Relaxed structures: PtTa2Se6

One point defect at a time was put into a sheet of PtTa2Se6: Se vacancy (site 1 of 3); Pt-on-Se antisite (site 2 of 3); Ta vacancy. The perfect cell has 27 atoms. Its lattice was held, and the atoms relaxed.

A neutral Se vacancy (site 1 of 3) in a sheet of PtTa2Se6, 27-atom cell, relaxed in r2SCAN:
26
Lattice="-1.7796 10.0471 0 -8.4911 -6.6852 0 0 0 16.9236" pbc="T T F"
Se -7.515 -3.076 6.466
Se -8.114 0.308 6.466
Se -9.108 3.568 6.71
Se -4.462 -2.509 7.115
Se -5.053 0.823 7.115
Se -2.507 2.891 7.074
Se -5.799 4.154 7.058
Se -3.141 6.47 7.074
Ta -6.015 -4.511 8.002
Ta -6.527 -1.156 7.955
Ta -7.198 2.17 8.002
Pt -8.994 -3.359 8.429
Pt -9.6 0.065 8.429
Pt -0.464 -0.082 8.581
Ta -3.649 4.535 8.86
Ta -3.025 1.178 8.964
Ta -4.216 7.902 8.964
Se -6.999 -2.957 9.815
Se -4.529 -0.802 9.753
Se -7.589 0.373 9.815
Se -5.083 2.582 9.822
Se -8.432 3.688 9.768
Se -5.667 5.876 9.822
Se -2.015 3.129 10.35
Se -2.597 6.417 10.35
Se -1.704 -0.302 10.66

A neutral Se vacancy (site 1 of 3) in a sheet of PtTa2Se6, 27-atom cell, relaxed in PBEsol:
26
Lattice="-1.748 9.8683 0 -8.3446 -6.567 0 0 0 16.9236" pbc="T T F"
Se -7.43 -3.019 6.469
Se -8.015 0.283 6.469
Se -8.904 3.512 6.652
Se -2.466 2.817 7.026
Se -5.661 4.086 7.03
Se -3.096 6.375 7.026
Se -4.395 -2.451 7.15
Se -4.97 0.792 7.15
Ta -5.929 -4.432 8.002
Ta -6.483 -1.148 8.009
Ta -7.091 2.126 8.002
Pt -8.854 -3.388 8.455
Pt -9.479 0.141 8.455
Pt -0.343 -0.061 8.564
Ta -3.546 4.461 8.807
Ta -2.941 1.174 8.944
Ta -4.106 7.756 8.944
Se -4.452 -0.789 9.775
Se -5.016 2.54 9.776
Se -8.229 3.631 9.8
Se -5.586 5.76 9.776
Se -6.896 -2.928 9.864
Se -7.482 0.382 9.864
Se -2.012 3.07 10.392
Se -2.583 6.294 10.392
Se -1.612 -0.286 10.626

A neutral Pt-on-Se antisite (site 2 of 3) in a sheet of PtTa2Se6, 27-atom cell, relaxed in r2SCAN:
27
Lattice="-1.7796 10.0471 0 -8.4911 -6.6852 0 0 0 16.9236" pbc="T T F"
Se -8.679 3.644 6.441
Se -7.632 -3.076 6.563
Se -8.224 0.268 6.563
Se -1.973 -0.35 7.05
Se -4.564 -2.525 7.089
Se -5.154 0.804 7.089
Se -2.607 3.02 7.094
Se -5.703 4.171 7.135
Se -3.191 6.315 7.094
Ta -5.997 -4.531 8.011
Ta -6.599 -1.169 8.019
Ta -7.188 2.196 8.011
Pt -10.19 3.376 8.369
Pt -0.606 3.253 8.494
Pt -1.232 6.784 8.494
Ta -3.105 1.192 8.867
Ta -4.286 7.862 8.867
Ta -3.673 4.531 8.958
Se -7.086 -2.987 9.84
Se -7.681 0.372 9.84
Se -5.141 2.546 9.822
Se -8.27 3.716 9.843
Se -5.733 5.891 9.822
Se -4.442 -0.787 9.916
Pt -1.565 -0.277 10.291
Se -2.078 2.999 10.444
Se -2.701 6.517 10.444

A neutral Pt-on-Se antisite (site 2 of 3) in a sheet of PtTa2Se6, 27-atom cell, relaxed in PBEsol:
27
Lattice="-1.748 9.8683 0 -8.3446 -6.567 0 0 0 16.9236" pbc="T T F"
Se -8.517 3.58 6.408
Se -7.519 -3.027 6.555
Se -8.102 0.26 6.555
Se -1.937 -0.343 7.014
Se -4.474 -2.476 7.098
Se -5.052 0.789 7.098
Se -2.567 2.967 7.055
Se -3.14 6.201 7.055
Se -5.586 4.1 7.154
Ta -5.922 -4.457 8.028
Ta -6.521 -1.155 8.047
Ta -7.093 2.152 8.028
Pt -9.999 3.318 8.357
Pt -0.596 3.121 8.501
Pt -1.236 6.733 8.501
Ta -3.021 1.181 8.843
Ta -4.18 7.721 8.843
Ta -3.562 4.458 8.944
Se -5.059 2.5 9.802
Se -5.641 5.783 9.802
Se -6.969 -2.944 9.876
Se -4.383 -0.776 9.891
Se -7.556 0.371 9.876
Se -8.116 3.651 9.881
Pt -1.512 -0.268 10.302
Se -2.037 2.93 10.477
Se -2.655 6.417 10.477

A neutral Ta vacancy in a sheet of PtTa2Se6, 27-atom cell, relaxed in r2SCAN:
26
Lattice="-1.7796 10.0471 0 -8.4911 -6.6852 0 0 0 16.9236" pbc="T T F"
Se -7.275 -3.016 6.452
Se -8.193 0.261 6.561
Se -8.792 3.639 6.561
Se -1.942 0.321 6.79
Se -2.393 3.03 6.797
Se -2.9 5.729 6.79
Se -5.19 0.759 7.138
Se -5.8 4.203 7.138
Se -4.392 -2.505 7.913
Ta -7.237 2.172 8.041
Ta -6.047 -4.566 8.16
Ta -6.654 -1.138 8.16
Pt -8.963 -3.315 8.299
Pt -0.114 0.26 8.411
Pt -1.204 6.414 8.411
Ta -3.08 1.038 8.9
Ta -3.722 4.665 8.9
Se -5.102 2.55 9.79
Se -7.17 -2.997 9.934
Se -4.672 -0.774 9.93
Se -7.823 0.398 9.885
Se -8.396 3.637 9.885
Se -5.84 5.82 9.93
Se -2.053 3.09 10.157
Se -1.573 -0.257 10.322
Se -2.752 6.399 10.322

A neutral Ta vacancy in a sheet of PtTa2Se6, 27-atom cell, relaxed in PBEsol:
26
Lattice="-1.748 9.8683 0 -8.3446 -6.567 0 0 0 16.9236" pbc="T T F"
Se -7.171 -2.966 6.433
Se -8.052 0.258 6.534
Se -8.639 3.571 6.534
Se -1.914 0.285 6.764
Se -2.383 2.971 6.811
Se -2.865 5.654 6.764
Se -5.08 0.765 7.162
Se -5.674 4.116 7.162
Se -4.296 -2.457 7.879
Ta -7.147 2.127 8.076
Ta -5.963 -4.483 8.16
Ta -6.557 -1.128 8.16
Pt -8.815 -3.258 8.314
Pt -0.112 0.269 8.409
Pt -1.178 6.288 8.409
Ta -2.999 1.044 8.888
Ta -3.623 4.568 8.888
Se -5.027 2.502 9.8
Se -4.579 -0.767 9.902
Se -7.685 0.372 9.92
Se -8.254 3.59 9.92
Se -5.73 5.727 9.902
Se -7.031 -2.942 9.964
Se -2.001 3.038 10.216
Se -1.539 -0.334 10.302
Se -2.726 6.364 10.302
